Relaxed surfaces of V4S8LiTlC42 (P3)

Miller indices refer to the conventional cell with roughly a = 6.5 Å, c = 19.4 Å. A slab's termination, or an adsorbate's site, needn't be the most stable one. Unless it was free, the lattice is the bulk crystal's, which may come from another functional.

A (0001) slab (84 C, 2 Li, 16 S, 2 Tl and 8 V atoms), relaxed in r2SCAN with the first 26 atoms held:
112
Lattice="6.4945 0 0 0 11.2506 0 0 0 30.5258" pbc="T T F"
S 0.004 1.885 13.038
S 3.251 1.869 13.017
S 0.004 7.494 13.017
S 3.251 7.51 13.038
S 1.618 4.685 13.063
S 4.884 4.685 13.063
S 1.636 10.31 13.063
S 4.865 10.311 13.063
V 0.004 0.023 14.491
V 3.251 0.055 14.504
V 1.656 2.772 14.504
V 4.846 2.771 14.504
V 3.251 5.648 14.491
V 0.003 5.681 14.504
V 1.599 8.397 14.504
V 4.903 8.397 14.504
S 1.62 4.689 15.946
S 4.881 4.687 15.946
S 1.634 10.312 15.946
S 4.867 10.314 15.946
S 0.005 1.878 15.969
S 3.251 1.87 15.987
S 0.004 7.495 15.987
S 3.252 7.503 15.969
Li 3.251 5.603 17.455
Li 0.004 11.228 17.455
C 5.134 0.237 7.327
C 3.743 0.505 7.33
C 0.96 1.041 7.327
C 6.062 1.309 7.327
C 3.279 1.844 7.33
C 1.888 2.112 7.33
C 5.599 2.648 7.33
C 4.207 2.915 7.33
C 1.423 3.451 7.33
C 0.032 3.719 7.33
C 3.743 4.255 7.327
C 2.351 4.523 7.327
C 6.063 5.058 7.33
C 4.671 5.326 7.327
C 1.887 5.862 7.327
C 0.495 6.13 7.33
C 4.207 6.666 7.327
C 2.815 6.934 7.327
C 0.032 7.469 7.33
C 5.135 7.738 7.33
C 2.351 8.273 7.33
C 0.96 8.541 7.33
C 4.671 9.076 7.33
C 3.279 9.345 7.33
C 0.496 9.88 7.327
C 5.598 10.148 7.327
C 2.816 10.684 7.33
C 1.424 10.952 7.327
Tl 3.252 5.591 10.802
Tl 0.005 11.216 10.802
C 4.833 0.158 19.737
C 3.442 0.425 19.733
C 0.662 0.963 19.737
C 5.762 1.231 19.735
C 2.98 1.764 19.733
C 1.59 2.035 19.731
C 5.298 2.57 19.729
C 3.908 2.834 19.731
C 1.123 3.371 19.73
C 6.227 3.639 19.728
C 3.443 4.173 19.737
C 2.05 4.442 19.738
C 5.766 4.978 19.732
C 4.374 5.246 19.738
C 1.586 5.783 19.737
C 0.195 6.051 19.733
C 3.909 6.588 19.737
C 2.514 6.856 19.735
C 6.227 7.39 19.733
C 4.838 7.66 19.731
C 2.051 8.196 19.729
C 0.661 8.459 19.731
C 4.371 8.996 19.73
C 2.98 9.265 19.728
C 0.196 9.798 19.737
C 5.297 10.067 19.738
C 2.519 10.603 19.732
C 1.126 10.871 19.738
C 4.867 0.088 23.256
C 2.084 0.624 23.256
C 0.692 0.892 23.256
C 4.403 1.427 23.256
C 3.012 1.695 23.256
C 0.228 2.231 23.256
C 5.331 2.499 23.256
C 2.548 3.035 23.256
C 1.156 3.302 23.256
C 4.867 3.838 23.256
C 3.476 4.106 23.256
C 0.692 4.642 23.256
C 5.795 4.91 23.256
C 3.012 5.445 23.256
C 1.62 5.713 23.256
C 5.331 6.249 23.256
C 3.94 6.517 23.256
C 1.156 7.053 23.256
C 6.259 7.321 23.256
C 3.476 7.856 23.256
C 2.084 8.124 23.256
C 5.795 8.66 23.256
C 4.403 8.928 23.256
C 1.62 9.464 23.256
C 0.228 9.731 23.256
C 3.94 10.267 23.256
C 2.548 10.535 23.256
C 6.259 11.071 23.256

A (0001) slab (84 C, 2 Li, 16 S, 2 Tl and 8 V atoms), relaxed in r2SCAN with the first 18 atoms held:
112
Lattice="6.4945 0 0 0 11.2506 0 0 0 30.5331" pbc="T T F"
Tl 3.251 5.592 14.348
Tl 0.004 11.217 14.348
S 3.251 1.869 16.542
S 0.004 7.494 16.542
S 0.004 1.885 16.563
S 1.618 4.685 16.587
S 4.884 4.685 16.587
S 3.251 7.51 16.563
S 1.636 10.31 16.587
S 4.865 10.311 16.587
V 0.004 0.023 18.016
V 3.251 0.055 18.029
V 1.656 2.772 18.029
V 4.846 2.771 18.029
V 3.251 5.648 18.016
V 0.003 5.681 18.029
V 1.599 8.397 18.029
V 4.903 8.397 18.029
C 5.366 0.249 7.354
C 2.582 0.785 7.354
C 1.19 1.053 7.354
C 4.902 1.588 7.354
C 3.51 1.856 7.355
C 0.727 2.392 7.354
C 5.829 2.66 7.355
C 3.046 3.195 7.354
C 1.654 3.463 7.354
C 5.366 3.999 7.354
C 3.974 4.267 7.354
C 1.191 4.803 7.354
C 6.293 5.071 7.355
C 3.51 5.606 7.354
C 2.118 5.874 7.354
C 5.829 6.41 7.354
C 4.438 6.678 7.354
C 1.654 7.213 7.354
C 0.263 7.481 7.355
C 3.974 8.017 7.354
C 2.582 8.285 7.355
C 6.293 8.821 7.354
C 4.902 9.089 7.354
C 2.118 9.624 7.354
C 0.727 9.892 7.354
C 4.438 10.428 7.354
C 3.046 10.696 7.355
C 0.263 11.232 7.354
C 5.402 0.236 10.86
C 4.011 0.504 10.865
C 1.228 1.04 10.865
C 6.33 1.308 10.862
C 3.547 1.843 10.866
C 2.156 2.111 10.867
C 5.867 2.647 10.865
C 4.475 2.914 10.866
C 1.691 3.45 10.865
C 0.3 3.718 10.866
C 4.011 4.253 10.864
C 2.619 4.521 10.861
C 6.331 5.057 10.867
C 4.939 5.325 10.866
C 2.155 5.861 10.86
C 0.763 6.129 10.865
C 4.475 6.665 10.865
C 3.083 6.933 10.862
C 0.3 7.468 10.866
C 5.403 7.736 10.867
C 2.619 8.272 10.865
C 1.228 8.539 10.866
C 4.939 9.075 10.865
C 3.547 9.343 10.866
C 0.764 9.879 10.864
C 5.866 10.147 10.861
C 3.083 10.683 10.867
C 1.692 10.95 10.866
S 0.004 1.879 19.494
S 3.251 1.87 19.512
S 1.619 4.688 19.471
S 4.881 4.687 19.471
S 0.004 7.495 19.512
S 3.252 7.504 19.494
S 1.634 10.312 19.471
S 4.866 10.313 19.471
Li 3.249 5.602 20.963
Li 0.002 11.227 20.963
C 4.827 0.022 23.27
C 3.436 0.29 23.265
C 0.656 0.827 23.268
C 5.756 1.095 23.267
C 2.975 1.629 23.266
C 1.585 1.899 23.263
C 5.292 2.435 23.261
C 3.902 2.699 23.264
C 1.118 3.235 23.263
C 6.222 3.504 23.261
C 3.437 4.038 23.27
C 2.045 4.307 23.271
C 5.76 4.843 23.264
C 4.368 5.11 23.27
C 1.58 5.647 23.27
C 0.189 5.915 23.265
C 3.904 6.452 23.268
C 2.508 6.72 23.267
C 6.222 7.254 23.266
C 4.832 7.525 23.263
C 2.045 8.06 23.261
C 0.655 8.324 23.264
C 4.365 8.861 23.263
C 2.975 9.129 23.261
C 0.19 9.663 23.27
C 5.292 9.932 23.271
C 2.513 10.468 23.264
C 1.121 10.735 23.27
